Relaxed surfaces of ScTiRu2 (P4/mmm)

Miller indices refer to the conventional cell with roughly a = 3.1 Å, c = 6.2 Å. A slab's termination, or an adsorbate's site, needn't be the most stable one. Unless it was free, the lattice is the bulk crystal's, which may come from another functional.

A (110) slab (14 Ru, 7 Sc and 7 Ti atoms), relaxed in PBEsol:
28
Lattice="4.3732 0 0 0 6.2643 0 0 0 28.0196" pbc="T T F"
Sc 0 0 7.291
Ru 2.187 1.7 7.546
Ru 2.187 4.565 7.546
Ti 0 3.132 7.627
Sc 2.187 0 9.592
Ru 0 1.636 9.623
Ru 0 4.628 9.623
Ti 2.187 3.132 9.668
Sc 0 0 11.819
Ru 2.187 1.652 11.819
Ti 0 3.132 11.842
Ru 2.187 4.613 11.819
Sc 2.187 0 14.01
Ru 0 1.657 14.01
Ti 2.187 3.132 14.01
Ru 0 4.607 14.01
Sc 0 0 16.201
Ru 2.187 1.652 16.201
Ti 0 3.132 16.177
Ru 2.187 4.613 16.201
Sc 2.187 0 18.427
Ru 0 1.636 18.397
Ti 2.187 3.132 18.351
Ru 0 4.628 18.397
Ti 0 3.132 20.393
Ru 2.187 1.7 20.474
Ru 2.187 4.565 20.474
Sc 0 0 20.728

A (102) slab (14 Ru, 7 Sc and 7 Ti atoms), relaxed in PBEsol:
28
Lattice="3.0923 0 0 0 8.8029 0 0 0 28.2352" pbc="T T F"
Sc 0 4.476 7.46
Ti 0 0.082 7.645
Ru 1.546 2.106 7.552
Ru 1.546 6.766 7.665
Ru 1.546 0.036 9.689
Sc 0 2.314 9.729
Ru 1.546 4.548 9.726
Ti 0 6.666 9.702
Ru 1.546 6.635 11.842
Sc 0 0.11 11.928
Ti 0 4.516 11.919
Ru 1.546 2.384 11.982
Ru 1.546 4.477 14.046
Ti 0 2.342 14.118
Sc 0 6.743 14.118
Ru 1.546 0.207 14.189
Ti 0 0.167 16.316
Ru 1.546 2.3 16.253
Sc 0 4.573 16.307
Ru 1.546 6.851 16.393
Ru 1.546 0.136 18.509
Sc 0 2.369 18.506
Ru 1.546 4.648 18.546
Ti 0 6.82 18.533
Ti 0 4.601 20.59
Ru 1.546 6.721 20.57
Ru 1.546 2.578 20.683
Sc 0 0.207 20.775

A (001) slab (8 Ru, 4 Sc and 4 Ti atoms), relaxed in PBEsol:
16
Lattice="4.3732 0 0 0 4.3732 0 0 0 27.4287" pbc="T T F"
Sc 0 0 7.685
Ru 2.187 0 9.158
Ru 0 2.187 9.158
Ti 2.187 2.187 10.498
Ti 0 0 10.669
Ru 2.187 0 12.07
Ru 0 2.187 12.07
Sc 2.187 2.187 13.672
Sc 0 0 13.757
Ru 2.187 0 15.358
Ru 0 2.187 15.358
Ti 2.187 2.187 16.76
Ti 0 0 16.93
Ru 2.187 0 18.27
Ru 0 2.187 18.27
Sc 2.187 2.187 19.744

A (101) slab (24 Ru, 12 Sc and 12 Ti atoms), relaxed in PBEsol:
48
Lattice="3.0923 0 0 0 13.972 0 0 0 31.5372" pbc="T T F"
Ti 0 2.647 7.728
Ru 1.546 0.852 8.299
Ru 1.546 7.99 8.434
Sc 0 5.804 8.705
Sc 0 12.523 8.762
Ru 1.546 3.512 9.434
Ru 1.546 10.481 9.542
Ti 0 1.372 10.337
Ti 0 8.447 10.275
Ru 1.546 6.417 10.896
Ru 1.546 13.364 10.934
Sc 0 4.278 11.556
Sc 0 11.245 11.607
Ru 1.546 2.068 12.259
Ru 1.546 9.066 12.306
Ti 0 0.04 13.043
Ti 0 7.046 12.986
Ru 1.546 5.04 13.691
Ru 1.546 12.034 13.747
Sc 0 2.879 14.366
Sc 0 9.867 14.392
Ru 1.546 0.707 15.047
Ru 1.546 7.679 15.024
Ti 0 5.686 15.738
Ti 0 12.676 15.799
Ru 1.546 3.684 16.49
Ru 1.546 10.683 16.513
Sc 0 8.496 17.145
Sc 0 1.511 17.171
Ru 1.546 6.328 17.79
Ru 1.546 13.322 17.846
Ti 0 4.35 18.494
Ti 0 11.316 18.551
Ru 1.546 9.296 19.232
Ru 1.546 2.322 19.278
Sc 0 7.118 19.93
Sc 0 0.113 19.981
Ru 1.546 4.998 20.603
Ru 1.546 11.946 20.641
Ti 0 3.018 21.2
Ti 0 9.915 21.262
Ru 1.546 7.881 21.995
Ru 1.546 0.879 22.103
Sc 0 5.839 22.775
Sc 0 12.559 22.832
Ru 1.546 10.372 23.103
Ru 1.546 3.539 23.238
Ti 0 1.743 23.809

A (103) slab (28 Ru, 14 Sc and 14 Ti atoms), relaxed in PBEsol:
56
Lattice="3.0923 0 0 0 22.3878 0 0 0 27.0137" pbc="T T F"
Sc 0 0.263 7.492
Ru 1.546 2.285 8.073
Ru 1.546 13.438 8.231
Ti 0 4.375 8.458
Ti 0 15.422 8.499
Ru 1.546 6.341 8.76
Ru 1.546 17.438 8.76
Sc 0 8.704 9.101
Sc 0 19.737 9.069
Ru 1.546 22.015 9.568
Ru 1.546 10.859 9.702
Ti 0 1.777 10.081
Ti 0 12.93 10.129
Ru 1.546 3.906 10.462
Ru 1.546 15.061 10.533
Sc 0 6.129 10.94
Sc 0 17.268 10.968
Ru 1.546 19.471 11.329
Ru 1.546 8.306 11.351
Ti 0 10.36 11.731
Ti 0 21.542 11.688
Ru 1.546 1.283 12.08
Ru 1.546 12.473 12.18
Sc 0 3.542 12.664
Sc 0 14.711 12.727
Ru 1.546 5.754 13.171
Ru 1.546 16.933 13.221
Ti 0 7.821 13.507
Ti 0 19.015 13.507
Ru 1.546 9.889 13.843
Ru 1.546 21.097 13.793
Sc 0 0.932 14.287
Sc 0 12.101 14.35
Ru 1.546 3.169 14.833
Ru 1.546 14.359 14.934
Ti 0 5.282 15.282
Ti 0 16.488 15.326
Ru 1.546 7.337 15.663
Ru 1.546 18.559 15.685
Sc 0 20.763 16.046
Sc 0 9.514 16.074
Ru 1.546 0.581 16.481
Ru 1.546 11.737 16.552
Ti 0 2.712 16.885
Ti 0 13.865 16.933
Ru 1.546 4.783 17.312
Ru 1.546 16.015 17.446
Sc 0 6.939 17.912
Sc 0 18.294 17.944
Ru 1.546 9.301 18.254
Ru 1.546 20.592 18.254
Ti 0 0.22 18.514
Ti 0 11.267 18.555
Ru 1.546 2.205 18.782
Ru 1.546 13.358 18.94
Sc 0 15.38 19.521

A (212) slab (18 Ru, 9 Sc and 9 Ti atoms), relaxed in PBEsol:
36
Lattice="6.9146 0 0 1.3829 6.8478 0 0 0 25.0966" pbc="T T F"
Sc 5.596 1.584 7.473
Ru 7.596 3.691 7.629
Ti 2.7 5.1 7.695
Ru 4.863 6.592 7.735
Sc 2.727 2.179 8.615
Ru 4.806 3.954 8.675
Ru 0.677 0.405 8.793
Ti 6.885 5.646 8.832
Ru 4.847 1.028 10.019
Sc 6.923 2.79 10.011
Ru 2.101 4.571 10.004
Ti 4.178 6.234 10.057
Sc 4.152 3.337 11.247
Ru 2.088 1.562 11.294
Ru 6.23 5.155 11.269
Ti 1.388 6.79 11.299
Ti 4.149 0.486 12.548
Sc 1.383 3.91 12.548
Ru 3.456 5.702 12.527
Ru 6.225 2.118 12.569
Ti 1.378 1.03 13.797
Ru 3.451 2.665 13.828
Sc 5.528 4.483 13.85
Ru 7.593 6.258 13.803
Ti 5.503 1.586 15.04
Ru 0.665 3.249 15.092
Sc 2.757 5.03 15.086
Ru 4.833 6.792 15.078
Ru 0.706 0.568 16.303
Ti 2.796 2.174 16.264
Ru 4.874 3.866 16.421
Sc 6.953 5.641 16.482
Ru 4.818 1.228 17.362
Ti 6.98 2.72 17.402
Ru 2.084 4.129 17.467
Sc 4.085 6.236 17.623

A (112) slab (14 Ru, 7 Sc and 7 Ti atoms), relaxed in PBEsol:
28
Lattice="4.3732 0 0 0 7.6398 0 0 0 27.343" pbc="T T F"
Ru 0 0.187 7.759
Sc 0 5.181 8.221
Ti 2.187 1.249 8.484
Ru 0 2.554 9.183
Ru 2.187 6.497 9.223
Sc 2.187 3.917 10.032
Ti 0 0.037 10.14
Ru 2.187 1.281 10.947
Ru 0 5.243 10.972
Sc 0 2.66 11.871
Ti 2.187 6.425 11.896
Ru 0 0.014 12.735
Ru 2.187 4.003 12.802
Sc 2.187 1.382 13.671
Ti 0 5.201 13.671
Ru 2.187 6.4 14.541
Ru 0 2.749 14.608
Ti 2.187 3.978 15.447
Sc 0 0.103 15.472
Ru 2.187 1.482 16.396
Ru 0 5.16 16.371
Ti 0 2.726 17.203
Sc 2.187 6.486 17.311
Ru 2.187 3.906 18.12
Ru 0 0.209 18.16
Ti 2.187 1.514 18.859
Sc 0 5.222 19.122
Ru 0 2.577 19.584

A (210) slab (32 Ru, 16 Sc and 16 Ti atoms), relaxed in PBEsol:
64
Lattice="6.2643 0 0 0 13.8293 0 0 0 25.9634" pbc="T T F"
Ru 1.739 13.2 7.707
Ru 4.525 13.2 7.707
Sc 0 1.404 8.044
Sc 0 8.603 8.057
Ti 3.132 1.29 8.295
Ti 3.132 8.458 8.354
Ru 1.71 3.4 8.935
Ru 4.554 3.4 8.935
Ru 1.695 10.334 8.852
Ru 4.57 10.334 8.852
Sc 0 5.478 9.326
Sc 0 12.43 9.466
Ti 3.132 5.457 9.612
Ti 3.132 12.46 9.589
Ru 1.641 7.591 10.117
Ru 4.624 7.591 10.117
Ru 1.634 0.698 10.255
Ru 4.631 0.698 10.255
Sc 0 2.782 10.911
Sc 0 9.675 10.9
Ti 3.132 2.753 10.953
Ti 3.132 9.69 10.98
Ru 1.641 4.862 11.576
Ru 4.623 4.862 11.576
Ru 1.643 11.746 11.613
Ru 4.621 11.746 11.613
Sc 0 6.896 12.231
Sc 0 0.003 12.292
Ti 3.132 6.917 12.286
Ti 3.132 13.825 12.295
Ru 1.647 2.099 13.004
Ru 4.617 2.099 13.004
Ru 1.647 8.964 12.96
Ru 4.617 8.964 12.96
Ti 3.132 4.146 13.677
Sc 0 4.167 13.732
Sc 0 11.061 13.671
Ti 3.132 11.068 13.668
Ru 1.643 13.147 14.35
Ru 4.621 13.147 14.35
Ru 1.641 6.201 14.387
Ru 4.623 6.201 14.387
Ti 3.132 1.374 14.984
Ti 3.132 8.31 15.01
Sc 0 1.389 15.063
Sc 0 8.282 15.052
Ru 1.634 10.366 15.709
Ru 4.631 10.366 15.709
Ru 1.641 3.473 15.846
Ru 4.624 3.473 15.846
Ti 3.132 5.606 16.352
Ti 3.132 12.433 16.375
Sc 0 12.463 16.497
Sc 0 5.586 16.638
Ru 1.71 7.663 17.028
Ru 4.554 7.663 17.028
Ru 1.695 0.729 17.111
Ru 4.57 0.729 17.111
Ti 3.132 2.605 17.609
Ti 3.132 9.773 17.668
Sc 0 2.461 17.906
Sc 0 9.66 17.92
Ru 1.739 11.693 18.256
Ru 4.525 11.693 18.256

A (211) slab (32 Ru, 16 Sc and 16 Ti atoms), relaxed in PBEsol:
64
Lattice="6.986 0 0 -1.5108 12.6992 0 0 0 25.7033" pbc="T T F"
Ti 4.15 1.064 7.744
Sc 1.19 2.397 8.013
Ru 0.357 5.072 8.056
Sc 4.053 8.652 8.084
Ru 3.183 11.301 8.057
Ru 0.721 12.622 8.508
Ru 5.006 6.224 8.605
Ti 5.576 3.672 8.922
Ti 1.313 9.943 8.938
Ru 6.148 1.125 9.146
Ru 1.916 7.506 9.189
Sc 2.724 4.903 9.302
Sc 5.456 11.213 9.368
Ru 3.501 2.257 9.744
Ru -0.734 8.608 9.768
Ti -0.062 6.082 10.205
Ti 2.662 12.35 10.27
Ru 0.584 3.504 10.471
Ru 3.318 9.839 10.508
Sc 1.363 0.917 10.818
Sc 4.097 7.257 10.824
Ru 4.886 4.653 11.134
Ru 0.641 10.996 11.148
Ti 5.548 2.117 11.523
Ti 1.3 8.465 11.515
Ru 1.956 5.923 11.84
Ru 4.686 12.273 11.857
Sc 2.734 3.353 12.139
Sc 5.475 9.69 12.146
Ru 3.533 0.736 12.517
Ru -0.709 7.091 12.518
Ti -0.067 4.564 12.81
Ti 2.663 10.882 12.894
Ru 0.574 2.012 13.186
Ru 3.304 8.355 13.185
Sc 4.107 5.757 13.558
Sc -0.139 12.094 13.564
Ru 4.896 3.173 13.847
Ru 0.64 9.523 13.864
Ti 5.545 0.63 14.18
Ti 1.296 6.982 14.188
Ru 1.954 4.451 14.556
Ru 4.696 10.793 14.569
Sc 2.743 1.83 14.885
Sc 5.484 8.189 14.879
Ru 6.264 5.608 15.195
Ru 2.011 11.942 15.232
Ti -0.066 3.096 15.434
Ti 2.657 9.364 15.498
Ru 3.33 6.839 15.935
Ru 0.605 0.491 15.96
Sc 4.126 4.233 16.335
Sc -0.129 10.544 16.402
Ru 0.679 7.941 16.514
Ru 4.944 1.623 16.558
Ti 1.282 5.504 16.765
Ti 4.006 11.774 16.782
Ru 4.576 9.223 17.098
Ru 1.875 2.825 17.196
Ru 6.399 4.145 17.647
Sc 5.529 6.795 17.619
Ru 2.239 10.374 17.647
Sc 2.917 0.351 17.691
Ti -0.044 1.683 17.959

A (114) slab (16 Ru, 8 Sc and 8 Ti atoms), relaxed in PBEsol:
32
Lattice="4.3732 0 0 0 10.7583 0 0 0 23.9651" pbc="T T F"
Sc 0 3.723 7.509
Ru 0 0.785 7.689
Ti 0 9.038 7.735
Ru 0 6.433 7.784
Sc 2.187 1.82 8.745
Ru 2.187 9.824 8.728
Ru 2.187 4.59 8.812
Ti 2.187 7.196 8.82
Ru 0 8.142 10.031
Sc 0 0.135 10.142
Ru 0 2.85 10.08
Ti 0 5.466 10.063
Ru 2.187 6.325 11.237
Ti 2.187 3.668 11.288
Sc 2.187 9.083 11.339
Ru 2.187 1.097 11.436
Ru 0 4.512 12.53
Sc 0 7.285 12.626
Ti 0 1.942 12.677
Ru 0 10.043 12.728
Sc 2.187 5.475 13.823
Ti 2.187 0.144 13.902
Ru 2.187 2.76 13.885
Ru 2.187 8.226 13.934
Ti 0 9.172 15.146
Ru 0 1.019 15.153
Sc 0 3.789 15.22
Ru 0 6.544 15.238
Ti 2.187 7.33 16.23
Ru 2.187 9.936 16.181
Ru 2.187 4.824 16.276
Sc 2.187 1.887 16.456
